Relaxed structures: Cmcm MgTi2O5(001) on Fm-3m KCl(110)

6 cells of MgTi2O5(001) on 4 of KCl(110), with [100] along [1-1-2]; the film is strained by +3.5% and −2.1% in the plane and −0.5% along its normal. The learned potential PET-MAD placed the film on the substrate, for up to three pairs of terminations. DFT then relaxed up to 6 Å on each side of the interface, with the rest of the substrate held and the rest of the film rigid, and the same atoms of each slab alone.

The interface (36 Cl, 36 K, 24 Mg, 120 O and 48 Ti atoms), relaxed in r2SCAN+rVV10:
264
Lattice="4.4126 6.2403 0 -13.2377 6.2403 0 0 0 51.2" pbc="T T F"
Cl -4.405 3.118 6.544
Cl 0.008 3.118 6.544
Cl -8.818 9.358 6.544
Cl -4.405 9.358 6.544
K -8.829 6.238 6.597
K -4.417 6.239 6.597
K -0.004 6.239 6.597
K 4.409 6.239 6.597
K -6.614 3.123 8.673
K -2.202 3.123 8.673
Cl -11.033 6.243 8.681
Cl -6.62 6.243 8.681
Cl -2.208 6.243 8.681
Cl 2.205 6.243 8.681
K -11.027 9.363 8.673
K -6.614 9.363 8.673
K 0 0 10.915
Cl -4.413 3.12 10.915
Cl 0 3.12 10.915
K -8.825 6.24 10.915
K -4.413 6.24 10.915
K 0 6.24 10.915
Cl -8.825 9.361 10.915
Cl -4.413 9.361 10.915
K -6.619 3.12 13.122
K -2.206 3.12 13.122
K 2.206 3.12 13.122
Cl -11.031 6.24 13.122
Cl -6.619 6.24 13.122
Cl -2.206 6.24 13.122
Cl 2.206 6.24 13.122
K -6.619 9.361 13.122
K 0 0 15.328
Cl -4.413 3.12 15.328
Cl 0 3.12 15.328
K -8.825 6.24 15.328
K -4.413 6.24 15.328
K 0 6.24 15.328
Cl -8.825 9.361 15.328
Cl -4.413 9.361 15.328
K -6.619 3.12 17.534
K -2.206 3.12 17.534
K 2.206 3.12 17.534
Cl -11.031 6.24 17.534
Cl -6.619 6.24 17.534
Cl -2.206 6.24 17.534
Cl 2.206 6.24 17.534
K -6.619 9.361 17.534
Cl -4.358 3.135 19.588
K -4.501 6.238 19.705
K 0.027 6.248 19.708
Cl 0.168 3.083 19.752
K -8.923 6.28 19.82
Cl -4.522 9.402 19.781
K -8.831 12.449 19.788
Cl -8.843 9.352 19.901
K -6.536 3.135 21.653
Cl -2.29 6.276 21.695
K -2.013 3.179 21.771
Cl 2.141 6.272 21.918
Cl -6.751 6.207 22.07
K -6.624 9.277 22.091
K 2.129 3.182 22.273
Cl -11.189 6.224 22.263
Cl -4.246 3.222 23.492
K -4.302 5.995 24.07
K -0.838 6.897 24.234
K -8.947 5.622 24.271
K 3.928 6.181 24.281
Cl -3.531 8.829 24.297
Cl -8.668 9.316 24.374
Cl -0.312 3.917 24.476
O 2.64 4.673 26.228
O -2.515 5.621 26.181
O 0.324 1.359 26.311
O -4.861 2.388 26.336
O -7.749 6.572 26.306
O -5.504 9.892 26.253
Ti -1.12 4.651 26.728
O -4.819 7.006 26.706
O 0.351 6.001 26.79
O -9.994 8.019 26.848
Ti -4.142 8.876 26.77
Ti -9.241 9.904 26.759
O -7.755 11.216 26.82
O -1.916 2.825 26.885
O -7.032 3.961 26.926
Ti -6.309 5.794 27.043
Ti -11.501 6.796 27.047
Ti 0.987 7.831 27.04
Ti -5.664 2.953 27.945
Ti 1.78 4.986 27.944
Ti -3.32 6.035 27.933
Ti -8.581 7.129 27.949
Ti -0.506 1.915 27.96
O 0.31 3.695 27.96
O -4.811 4.748 28.004
O -2.664 7.857 27.975
O -7.797 8.912 27.964
Ti -6.333 10.197 27.963
O -9.981 5.769 28.067
O 2.509 6.801 28.063
O -1.846 5.106 28.466
O -4.866 9.195 28.489
O -9.985 10.256 28.483
O -4.102 2.023 28.634
O -6.967 6.286 28.623
O -12.183 7.24 28.634
O -3.974 6.459 29.842
O -1.074 2.33 29.858
O -6.24 3.364 29.86
Mg -0.607 4.337 29.86
Mg -5.711 5.359 29.913
O 1.142 5.416 29.852
Mg -10.877 6.388 29.921
Mg 1.618 7.42 29.917
O -9.156 7.526 29.856
Mg -3.564 8.473 29.86
Mg -8.706 9.532 29.864
O -6.96 10.629 29.859
O -4.093 1.934 31.208
O -1.886 5.054 31.208
O -7.034 6.094 31.208
O -12.182 7.134 31.208
O -4.828 9.214 31.208
O -9.976 10.254 31.208
Ti -0.388 1.868 31.679
Ti -5.536 2.909 31.679
O 0.306 3.685 31.716
O -4.842 4.725 31.716
Ti 1.819 4.989 31.679
O -9.99 5.765 31.716
Ti -3.329 6.029 31.679
O 2.512 6.805 31.716
Ti -8.477 7.069 31.679
O -2.636 7.845 31.716
O -7.784 8.885 31.716
Ti -6.271 10.189 31.679
O -1.837 2.811 32.962
O -6.985 3.851 32.962
Ti -1.144 4.629 32.999
Ti -6.292 5.669 32.999
O 0.37 5.931 32.962
Ti -11.44 6.709 32.999
O -4.778 6.971 32.962
Ti 1.062 7.749 32.999
O -9.926 8.011 32.962
Ti -4.085 8.789 32.999
Ti -9.233 9.829 32.999
O -7.72 11.131 32.962
O 0.355 1.444 33.472
O -4.793 2.484 33.472
O 2.561 4.564 33.472
O -2.587 5.604 33.472
O -7.735 6.644 33.472
O -5.529 9.764 33.472
Mg -0.914 2.176 34.82
Mg -6.062 3.216 34.82
O -0.456 4.189 34.82
O -5.604 5.229 34.82
Mg 1.293 5.296 34.82
O -10.752 6.269 34.82
Mg -3.855 6.336 34.82
O 1.75 7.309 34.82
Mg -9.003 7.376 34.82
O -3.398 8.349 34.82
O -8.546 9.389 34.82
Mg -6.797 10.496 34.82
O 0.353 1.443 36.169
O -4.795 2.483 36.169
O 2.56 4.563 36.169
O -2.588 5.603 36.169
O -7.736 6.643 36.169
O -5.53 9.763 36.169
Ti -1.144 4.63 36.642
Ti -6.292 5.67 36.642
Ti -11.44 6.71 36.642
Ti 1.062 7.75 36.642
Ti -4.086 8.79 36.642
Ti -9.234 9.831 36.642
O -1.837 2.812 36.678
O -6.985 3.852 36.678
O 0.369 5.932 36.678
O -4.779 6.972 36.678
O -9.927 8.012 36.678
O -7.72 11.132 36.678
O 0.305 3.685 37.926
O -4.843 4.725 37.926
O -9.991 5.765 37.926
O 2.511 6.805 37.926
O -2.637 7.845 37.926
O -7.785 8.885 37.926
Ti -0.388 1.87 37.963
Ti -5.536 2.91 37.963
Ti 1.819 4.99 37.963
Ti -3.329 6.03 37.963
Ti -8.477 7.07 37.963
Ti -6.271 10.19 37.963
O -4.091 1.938 38.433
O -1.884 5.058 38.433
O -7.032 6.098 38.433
O -12.18 7.138 38.433
O -4.826 9.218 38.433
O -9.974 10.258 38.433
O -1.08 2.308 39.782
O -6.228 3.348 39.782
Mg -0.62 4.321 39.782
Mg -5.769 5.361 39.782
O 1.126 5.428 39.782
Mg -10.916 6.401 39.782
O -4.022 6.468 39.782
Mg 1.586 7.441 39.782
O -9.17 7.509 39.782
Mg -3.562 8.481 39.782
Mg -8.71 9.521 39.782
O -6.964 10.629 39.782
O -4.073 1.972 41.128
O -1.867 5.092 41.128
O -7.014 6.133 41.128
O -12.163 7.173 41.128
O -4.808 9.253 41.128
O -9.956 10.293 41.128
Ti -0.375 1.839 41.58
Ti -5.523 2.879 41.58
O 0.321 3.666 41.637
O -4.827 4.706 41.637
Ti 1.831 4.959 41.58
O -9.975 5.746 41.637
Ti -3.317 5.999 41.58
O 2.527 6.786 41.637
Ti -8.465 7.039 41.58
O -2.62 7.826 41.637
O -7.769 8.866 41.637
Ti -6.258 10.159 41.58
O -1.859 2.832 42.819
O -7.007 3.872 42.819
O 0.347 5.952 42.819
O -4.801 6.992 42.819
O -9.949 8.032 42.819
O -7.742 11.152 42.819
Ti -1.103 4.634 42.964
Ti -6.251 5.674 42.964
Ti -11.4 6.714 42.964
Ti 1.103 7.754 42.964
Ti -4.045 8.794 42.964
Ti -9.193 9.835 42.964
O 0.346 1.391 43.451
O -4.803 2.431 43.451
O 2.552 4.511 43.451
O -2.596 5.551 43.451
O -7.744 6.591 43.451
O -5.538 9.712 43.451
Mg -1.003 2.237 44.534
Mg -6.151 3.277 44.534
Mg 1.203 5.357 44.534
Mg -3.945 6.397 44.534
Mg -9.093 7.437 44.534
Mg -6.887 10.557 44.534
O -0.354 4.119 44.647
O -5.502 5.159 44.647
O -10.65 6.199 44.647
O 1.853 7.239 44.647
O -3.295 8.279 44.647
O -8.443 9.319 44.647

The strained slab of Cmcm MgTi2O5(001) alone (24 Mg, 120 O and 48 Ti atoms), relaxed in r2SCAN+rVV10:
192
Lattice="4.4126 6.2403 0 -13.2377 6.2403 0 0 0 32" pbc="T T F"
O 0.342 1.423 6.817
O -4.806 2.463 6.817
O 2.549 4.543 6.817
O -2.6 5.583 6.817
O -7.747 6.623 6.816
O -5.541 9.743 6.816
O -1.884 2.872 7.367
O -7.032 3.912 7.367
O 0.322 5.992 7.367
O -4.826 7.032 7.367
O -9.974 8.072 7.367
O -7.767 11.192 7.367
Ti -3.412 1.609 7.489
Ti -1.206 4.73 7.489
Ti -6.354 5.769 7.489
Ti -11.502 6.81 7.489
Ti -4.148 8.889 7.489
Ti -9.296 9.93 7.489
Ti -0.487 1.911 8.468
Ti -5.635 2.95 8.468
Ti 1.719 5.031 8.468
Ti -3.429 6.07 8.468
Ti -8.576 7.111 8.468
Ti -6.37 10.231 8.468
O 0.302 3.699 8.553
O -4.846 4.739 8.553
O -9.994 5.779 8.553
O 2.508 6.819 8.553
O -2.64 7.859 8.553
O -7.788 8.899 8.553
O -4.083 2.023 9.109
O -1.876 5.143 9.109
O -7.024 6.183 9.109
O -12.172 7.223 9.109
O -4.818 9.303 9.109
O -9.966 10.343 9.109
O -1.073 2.315 10.396
O -6.221 3.355 10.396
Mg -0.593 4.314 10.442
Mg -5.741 5.354 10.442
O 1.134 5.435 10.396
Mg -10.889 6.394 10.442
O -4.014 6.475 10.396
Mg 1.614 7.434 10.442
O -9.162 7.515 10.396
Mg -3.534 8.474 10.442
Mg -8.682 9.514 10.442
O -6.956 10.635 10.396
O -4.097 1.933 11.752
O -1.89 5.053 11.752
O -7.038 6.093 11.752
O -12.186 7.133 11.752
O -4.832 9.213 11.752
O -9.98 10.253 11.752
Ti -0.392 1.867 12.223
Ti -5.54 2.908 12.223
Ti 1.814 4.988 12.223
Ti -3.334 6.028 12.223
Ti -8.482 7.068 12.223
Ti -6.275 10.188 12.223
O 0.302 3.684 12.26
O -4.846 4.724 12.26
O -9.994 5.764 12.26
O 2.508 6.804 12.26
O -2.64 7.844 12.26
O -7.788 8.884 12.26
O -1.841 2.81 13.506
O -6.989 3.85 13.506
Ti -1.148 4.628 13.543
Ti -6.296 5.668 13.543
O 0.365 5.93 13.506
Ti -11.444 6.708 13.543
O -4.783 6.97 13.506
Ti 1.058 7.748 13.543
O -9.931 8.01 13.506
Ti -4.09 8.788 13.543
Ti -9.238 9.828 13.543
O -7.724 11.13 13.506
O 0.351 1.443 14.016
O -4.797 2.483 14.016
O 2.557 4.563 14.016
O -2.591 5.603 14.016
O -7.739 6.643 14.016
O -5.533 9.763 14.016
Mg -0.918 2.175 15.364
Mg -6.066 3.215 15.364
O -0.46 4.188 15.364
O -5.609 5.228 15.364
Mg 1.288 5.295 15.364
O -10.757 6.268 15.364
Mg -3.86 6.335 15.364
O 1.746 7.308 15.364
Mg -9.008 7.375 15.364
O -3.402 8.348 15.364
O -8.55 9.388 15.364
Mg -6.801 10.495 15.364
O 0.349 1.442 16.713
O -4.799 2.482 16.713
O 2.556 4.562 16.713
O -2.592 5.602 16.713
O -7.74 6.642 16.713
O -5.534 9.762 16.713
O -1.841 2.811 17.222
O -6.989 3.851 17.222
Ti -1.149 4.629 17.186
Ti -6.297 5.669 17.186
O 0.365 5.931 17.222
Ti -11.445 6.709 17.186
O -4.783 6.971 17.222
Ti 1.058 7.749 17.186
O -9.931 8.011 17.222
Ti -4.09 8.789 17.186
Ti -9.238 9.829 17.186
O -7.725 11.131 17.222
Ti -0.392 1.869 18.507
Ti -5.54 2.909 18.507
O 0.301 3.684 18.47
O -4.847 4.724 18.47
Ti 1.814 4.989 18.507
O -9.995 5.764 18.47
Ti -3.334 6.029 18.507
O 2.507 6.804 18.47
Ti -8.482 7.069 18.507
O -2.641 7.844 18.47
O -7.789 8.884 18.47
Ti -6.276 10.189 18.507
O -4.095 1.936 18.977
O -1.889 5.057 18.977
O -7.037 6.097 18.977
O -12.184 7.137 18.977
O -4.83 9.217 18.977
O -9.978 10.257 18.977
O -1.084 2.307 20.326
O -6.232 3.347 20.326
Mg -0.625 4.32 20.326
Mg -5.773 5.36 20.326
O 1.122 5.428 20.326
Mg -10.921 6.4 20.326
O -4.026 6.468 20.326
Mg 1.582 7.44 20.326
O -9.174 7.508 20.326
Mg -3.566 8.48 20.326
Mg -8.714 9.52 20.326
O -6.968 10.628 20.326
O -4.077 1.971 21.672
O -1.871 5.091 21.672
O -7.019 6.131 21.672
O -12.167 7.172 21.672
O -4.812 9.252 21.672
O -9.96 10.292 21.672
Ti -0.379 1.838 22.124
Ti -5.527 2.878 22.124
Ti 1.827 4.958 22.124
Ti -3.321 5.998 22.124
Ti -8.469 7.038 22.124
Ti -6.263 10.159 22.124
O 0.317 3.665 22.181
O -4.831 4.705 22.181
O -9.979 5.745 22.181
O 2.523 6.785 22.181
O -2.625 7.825 22.181
O -7.773 8.865 22.181
O -1.863 2.831 23.363
O -7.011 3.871 23.363
O 0.343 5.951 23.363
O -4.805 6.991 23.363
O -9.953 8.031 23.363
O -7.747 11.151 23.363
Ti -1.108 4.633 23.508
Ti -6.256 5.673 23.508
Ti -11.404 6.713 23.508
Ti 1.099 7.753 23.508
Ti -4.049 8.793 23.508
Ti -9.197 9.834 23.508
O 0.341 1.39 23.995
O -4.807 2.43 23.995
O 2.548 4.51 23.995
O -2.6 5.55 23.995
O -7.748 6.59 23.995
O -5.542 9.711 23.995
Mg -1.008 2.236 25.078
Mg -6.156 3.276 25.078
Mg 1.199 5.356 25.078
Mg -3.949 6.396 25.078
Mg -9.097 7.436 25.078
Mg -6.891 10.556 25.078
O -0.358 4.118 25.191
O -5.506 5.158 25.191
O -10.654 6.198 25.191
O 1.849 7.238 25.191
O -3.3 8.278 25.191
O -8.447 9.318 25.191

The interface (36 Cl, 36 K, 24 Mg, 120 O and 48 Ti atoms), relaxed in r2SCAN+rVV10:
264
Lattice="4.4126 6.2403 0 -13.2377 6.2403 0 0 0 51.84" pbc="T T F"
Cl -4.405 3.118 6.788
Cl 0.008 3.118 6.788
K -8.829 6.238 6.842
K -4.417 6.239 6.842
K -0.004 6.239 6.842
K 4.409 6.239 6.842
Cl -8.818 9.358 6.788
Cl -4.405 9.358 6.788
K -6.614 3.123 8.918
K -2.202 3.123 8.918
Cl -11.033 6.243 8.926
Cl -6.62 6.243 8.926
Cl -2.208 6.243 8.926
Cl 2.205 6.243 8.926
K -11.027 9.363 8.918
K -6.614 9.363 8.918
K 0 0 11.16
Cl -4.413 3.12 11.16
Cl 0 3.12 11.16
K -8.825 6.24 11.16
K -4.413 6.24 11.16
K 0 6.24 11.16
Cl -8.825 9.361 11.16
Cl -4.413 9.361 11.16
K -6.619 3.12 13.366
K -2.206 3.12 13.366
K 2.206 3.12 13.366
Cl -11.031 6.24 13.366
Cl -6.619 6.24 13.366
Cl -2.206 6.24 13.366
Cl 2.206 6.24 13.366
K -6.619 9.361 13.366
K 0 0 15.572
Cl -4.413 3.12 15.572
Cl 0 3.12 15.572
K -8.825 6.24 15.572
K -4.413 6.24 15.572
K 0 6.24 15.572
Cl -8.825 9.361 15.572
Cl -4.413 9.361 15.572
K -6.619 3.12 17.779
K -2.206 3.12 17.779
K 2.206 3.12 17.779
Cl -11.031 6.24 17.779
Cl -6.619 6.24 17.779
Cl -2.206 6.24 17.779
Cl 2.206 6.24 17.779
K -6.619 9.361 17.779
K -13.186 6.226 19.889
K -0.053 6.256 19.943
Cl -8.832 9.336 19.916
Cl -0.031 3.121 20
K -8.75 6.195 20.019
Cl -4.402 9.316 19.983
Cl -4.412 3.118 20.05
K -4.434 6.215 20.066
Cl 2.243 6.184 21.967
Cl -10.947 6.22 22.113
K -11.013 9.278 22.086
K -6.706 9.323 22.12
K -2.143 3.046 22.291
Cl -2.186 6.157 22.318
K -2.265 9.378 22.284
Cl -6.646 6.245 22.39
K -8.804 12.381 23.996
K 0.268 5.935 24.159
Cl -8.916 9.511 24.248
Cl -4.632 9.558 24.21
Cl -4.425 2.851 24.314
Cl 0.327 2.77 24.544
K -4.384 6.258 24.493
K -9.339 6.456 24.9
O -0.101 6.511 26.628
Mg -4.611 9.46 26.646
Mg -9.686 10.405 26.641
O -8.199 11.85 26.599
Mg -3.939 2.265 26.668
O -2.318 3.48 26.749
O -7.45 4.56 26.719
O -5.212 7.499 26.671
Mg -12.085 7.567 26.745
O -10.38 8.527 26.705
Mg -1.637 5.3 26.87
Mg -6.777 6.382 26.904
O 2.16 5.095 27.768
O -5.952 10.354 27.793
O -0.115 2.034 27.941
O -5.242 3.045 27.879
O -3.002 6.181 27.867
O -8.184 7.198 27.873
Ti 0.704 6.022 28.326
Ti -7.441 11.28 28.289
O -3.058 1.603 28.449
Ti -1.628 2.928 28.397
Ti -6.734 3.966 28.364
Ti -4.479 7.086 28.402
Ti -9.686 8.11 28.383
O -3.784 8.905 28.448
O -8.899 9.94 28.436
O -11.152 6.82 28.494
O -0.794 4.739 28.558
O -5.941 5.768 28.58
Ti 0.618 1.563 29.748
Ti -4.525 2.592 29.723
O -3.002 3.892 29.688
Ti 2.901 4.663 29.695
O -8.15 4.935 29.681
O -0.785 7.015 29.69
O -5.937 8.065 29.672
O -11.075 9.089 29.669
Ti -5.244 9.89 29.699
O -8.88 12.21 29.66
Ti -2.255 5.721 29.763
Ti -7.439 6.759 29.765
O 1.439 5.596 30.127
O -6.704 10.793 30.129
O -0.841 2.44 30.232
O -5.984 3.48 30.192
O -3.72 6.652 30.195
O -8.897 7.665 30.206
O -3.817 2.139 31.538
Mg -2.08 3.239 31.539
Mg -7.218 4.276 31.525
O -1.589 5.256 31.54
O -6.745 6.3 31.539
Mg 0.178 6.362 31.502
O -11.9 7.337 31.541
Mg -4.996 7.418 31.523
Mg -10.158 8.448 31.526
O -4.565 9.434 31.523
O -9.694 10.465 31.518
Mg -7.933 11.559 31.507
O -0.789 2.519 32.879
O -5.937 3.56 32.879
O 1.417 5.64 32.879
O -3.731 6.68 32.879
O -8.879 7.72 32.879
O -6.673 10.84 32.879
Ti 0.655 1.547 33.353
Ti -4.494 2.587 33.353
O -2.98 3.889 33.389
Ti 2.861 4.667 33.353
O -8.128 4.928 33.389
Ti -2.287 5.707 33.353
Ti -7.435 6.747 33.353
O -0.773 7.009 33.389
O -5.921 8.049 33.389
O -11.069 9.089 33.389
Ti -5.229 9.867 33.353
O -8.863 12.209 33.389
O -3.044 1.642 34.636
O -0.838 4.762 34.636
O -5.986 5.802 34.636
O -11.134 6.842 34.636
O -3.779 8.922 34.636
O -8.927 9.962 34.636
Ti -1.531 2.947 34.673
Ti -6.679 3.987 34.673
Ti 0.676 6.067 34.673
Ti -4.472 7.107 34.673
Ti -9.62 8.147 34.673
Ti -7.414 11.267 34.673
O -0.085 1.974 35.143
O -5.233 3.014 35.143
O 2.121 5.095 35.143
O -3.027 6.135 35.143
O -8.175 7.175 35.143
O -5.969 10.295 35.143
Mg -3.97 2.278 36.492
O -2.223 3.385 36.492
O -7.371 4.425 36.492
Mg -1.763 5.398 36.492
Mg -6.911 6.438 36.492
O -0.017 6.505 36.492
Mg -12.059 7.478 36.492
O -5.165 7.545 36.492
O -10.313 8.585 36.492
Mg -4.705 9.558 36.492
Mg -9.853 10.598 36.492
O -8.106 11.706 36.492
O -0.087 1.971 37.841
O -5.235 3.011 37.841
O 2.119 5.091 37.841
O -3.029 6.131 37.841
O -8.177 7.171 37.841
O -5.971 10.291 37.841
O -3.043 1.642 38.349
Ti -1.53 2.945 38.312
Ti -6.678 3.985 38.312
O -0.837 4.762 38.349
O -5.985 5.802 38.349
Ti 0.676 6.066 38.312
O -11.133 6.842 38.349
Ti -4.472 7.105 38.312
Ti -9.62 8.146 38.312
O -3.779 8.922 38.349
O -8.927 9.962 38.349
Ti -7.414 11.266 38.312
Ti 0.655 1.546 39.633
Ti -4.493 2.586 39.633
O -2.979 3.888 39.595
Ti 2.861 4.666 39.633
O -8.127 4.928 39.595
Ti -2.287 5.706 39.633
Ti -7.435 6.746 39.633
O -0.773 7.008 39.595
O -5.921 8.048 39.595
O -11.069 9.088 39.595
Ti -5.228 9.866 39.633
O -8.863 12.208 39.595
O -0.788 2.521 40.105
O -5.936 3.56 40.105
O 1.418 5.641 40.105
O -3.73 6.681 40.105
O -8.878 7.721 40.105
O -6.671 10.841 40.105
Mg -2.084 3.253 41.416
Mg -7.232 4.293 41.416
Mg 0.122 6.373 41.416
Mg -5.026 7.413 41.416
Mg -10.174 8.453 41.416
Mg -7.968 11.573 41.416
O -3.813 2.136 41.468
O -1.606 5.256 41.468
O -6.755 6.296 41.468
O -11.902 7.336 41.468
O -4.548 9.416 41.468
O -9.696 10.457 41.468
O -0.808 2.436 42.759
O -5.956 3.475 42.759
O 1.398 5.556 42.759
O -3.75 6.596 42.759
O -8.898 7.636 42.759
O -6.691 10.756 42.759
O -2.978 3.872 43.318
O -8.126 4.912 43.318
O -0.772 6.992 43.318
O -5.92 8.032 43.318
O -11.068 9.072 43.318
O -8.861 12.192 43.318
Ti 0.746 1.502 43.395
Ti -4.402 2.542 43.395
Ti 2.953 4.622 43.395
Ti -2.195 5.662 43.395
Ti -7.343 6.702 43.395
Ti -5.137 9.822 43.395
Ti -1.482 2.85 44.379
Ti -6.63 3.89 44.379
Ti 0.725 5.971 44.379
Ti -4.423 7.011 44.379
Ti -9.572 8.051 44.379
Ti -7.365 11.171 44.379
O -3.009 1.587 44.516
O -0.803 4.707 44.516
O -5.951 5.747 44.516
O -11.099 6.787 44.516
O -3.744 8.867 44.516
O -8.892 9.907 44.516
O -0.085 1.99 45.047
O -5.233 3.03 45.047
O 2.122 5.11 45.047
O -3.026 6.15 45.047
O -8.174 7.19 45.047
O -5.968 10.311 45.047

The strained slab of Cmcm MgTi2O5(001) alone (24 Mg, 120 O and 48 Ti atoms), relaxed in r2SCAN+rVV10:
192
Lattice="4.4126 6.2403 0 -13.2377 6.2403 0 0 0 32" pbc="T T F"
O -2.307 3.433 6.816
O -7.455 4.473 6.816
O -0.1 6.553 6.816
O -5.248 7.593 6.816
O -10.396 8.633 6.816
O -8.19 11.753 6.816
Mg -3.869 2.199 6.919
Mg -1.662 5.319 6.919
Mg -6.81 6.359 6.919
Mg -11.958 7.399 6.919
Mg -4.604 9.479 6.919
Mg -9.752 10.519 6.919
O -0.067 2.006 8.005
O -5.215 3.046 8.005
O 2.14 5.126 8.004
O -3.009 6.166 8.004
O -8.157 7.206 8.004
O -5.95 10.326 8.004
Ti -1.559 2.918 8.498
Ti -6.708 3.957 8.498
Ti 0.647 6.038 8.498
Ti -4.501 7.077 8.498
Ti -9.649 8.117 8.498
Ti -7.443 11.238 8.498
O -3.018 1.605 8.638
O -0.812 4.725 8.638
O -5.96 5.765 8.638
O -11.108 6.805 8.638
O -3.754 8.885 8.638
O -8.902 9.925 8.638
O -2.986 3.886 9.817
O -8.134 4.926 9.817
O -0.78 7.006 9.818
O -5.928 8.046 9.817
O -11.076 9.086 9.817
O -8.869 12.206 9.817
Ti 0.657 1.552 9.88
Ti -4.491 2.593 9.88
Ti 2.863 4.672 9.88
Ti -2.285 5.713 9.88
Ti -7.433 6.753 9.88
Ti -5.226 9.873 9.88
O -0.805 2.458 10.323
O -5.952 3.498 10.323
O 1.402 5.578 10.323
O -3.746 6.618 10.323
O -8.894 7.658 10.323
O -6.688 10.778 10.323
O -3.807 2.137 11.677
Mg -2.054 3.238 11.664
Mg -7.202 4.278 11.664
O -1.601 5.257 11.677
O -6.748 6.297 11.677
Mg 0.153 6.358 11.664
O -11.896 7.337 11.677
Mg -4.995 7.398 11.664
Mg -10.143 8.438 11.664
O -4.542 9.418 11.677
O -9.69 10.458 11.677
Mg -7.937 11.558 11.664
O -0.786 2.515 13.025
O -5.934 3.555 13.025
O 1.421 5.635 13.025
O -3.728 6.675 13.025
O -8.876 7.715 13.025
O -6.669 10.835 13.025
Ti 0.658 1.542 13.498
Ti -4.49 2.582 13.498
O -2.976 3.884 13.534
Ti 2.864 4.662 13.498
O -8.124 4.924 13.534
Ti -2.284 5.703 13.498
Ti -7.432 6.743 13.498
O -0.77 7.004 13.534
O -5.918 8.044 13.534
O -11.066 9.084 13.534
Ti -5.226 9.863 13.498
O -8.86 12.204 13.534
O -3.04 1.637 14.781
Ti -1.527 2.942 14.818
Ti -6.675 3.982 14.818
O -0.834 4.758 14.781
O -5.982 5.798 14.781
Ti 0.679 6.062 14.818
O -11.13 6.838 14.781
Ti -4.469 7.102 14.818
Ti -9.617 8.142 14.818
O -3.776 8.918 14.781
O -8.924 9.958 14.781
Ti -7.411 11.263 14.818
O -0.082 1.97 15.289
O -5.23 3.01 15.289
O 2.124 5.09 15.289
O -3.024 6.13 15.289
O -8.172 7.17 15.289
O -5.965 10.29 15.289
Mg -3.966 2.273 16.638
O -2.219 3.381 16.638
O -7.367 4.421 16.638
Mg -1.76 5.393 16.638
Mg -6.908 6.433 16.638
O -0.013 6.501 16.638
Mg -12.056 7.473 16.638
O -5.161 7.541 16.638
O -10.309 8.581 16.638
Mg -4.702 9.553 16.638
Mg -9.85 10.594 16.638
O -8.103 11.701 16.638
O -0.084 1.966 17.987
O -5.232 3.006 17.987
O 2.123 5.086 17.987
O -3.025 6.126 17.987
O -8.174 7.166 17.987
O -5.967 10.287 17.987
O -3.04 1.637 18.495
Ti -1.527 2.941 18.458
Ti -6.675 3.981 18.458
O -0.834 4.757 18.495
O -5.982 5.797 18.495
Ti 0.679 6.061 18.458
O -11.13 6.837 18.495
Ti -4.469 7.101 18.458
Ti -9.617 8.141 18.458
O -3.775 8.918 18.495
O -8.923 9.957 18.495
Ti -7.41 11.261 18.458
O -2.976 3.883 19.741
O -8.124 4.923 19.741
O -0.77 7.004 19.741
O -5.918 8.044 19.741
O -11.066 9.084 19.741
O -8.859 12.204 19.741
Ti 0.659 1.541 19.778
Ti -4.489 2.581 19.778
Ti 2.865 4.661 19.778
Ti -2.283 5.701 19.778
Ti -7.431 6.741 19.778
Ti -5.225 9.862 19.778
O -0.784 2.516 20.251
O -5.933 3.556 20.251
O 1.422 5.636 20.251
O -3.726 6.676 20.251
O -8.874 7.716 20.251
O -6.668 10.836 20.251
O -3.809 2.132 21.613
Mg -2.081 3.248 21.561
Mg -7.229 4.288 21.561
O -1.603 5.252 21.613
O -6.751 6.292 21.613
Mg 0.125 6.368 21.561
O -11.899 7.332 21.613
Mg -5.023 7.408 21.561
Mg -10.171 8.448 21.561
O -4.545 9.412 21.613
O -9.693 10.452 21.613
Mg -7.964 11.569 21.561
O -0.805 2.431 22.904
O -5.953 3.471 22.904
O 1.402 5.551 22.904
O -3.746 6.591 22.904
O -8.894 7.631 22.904
O -6.688 10.751 22.904
Ti 0.75 1.497 23.541
Ti -4.398 2.537 23.541
O -2.975 3.867 23.464
Ti 2.956 4.617 23.541
O -8.123 4.907 23.464
Ti -2.192 5.657 23.541
Ti -7.34 6.697 23.541
O -0.768 6.987 23.464
O -5.916 8.027 23.464
O -11.064 9.067 23.464
Ti -5.134 9.818 23.541
O -8.858 12.187 23.464
Ti -1.478 2.846 24.525
Ti -6.626 3.886 24.525
Ti 0.728 5.966 24.525
Ti -4.42 7.006 24.525
Ti -9.568 8.046 24.525
Ti -7.362 11.166 24.525
O -3.006 1.582 24.662
O -0.799 4.702 24.662
O -5.947 5.742 24.662
O -11.095 6.782 24.662
O -3.741 8.862 24.662
O -8.889 9.902 24.662
O -0.081 1.986 25.192
O -5.229 3.026 25.192
O 2.125 5.106 25.192
O -3.023 6.146 25.192
O -8.171 7.186 25.192
O -5.965 10.306 25.192
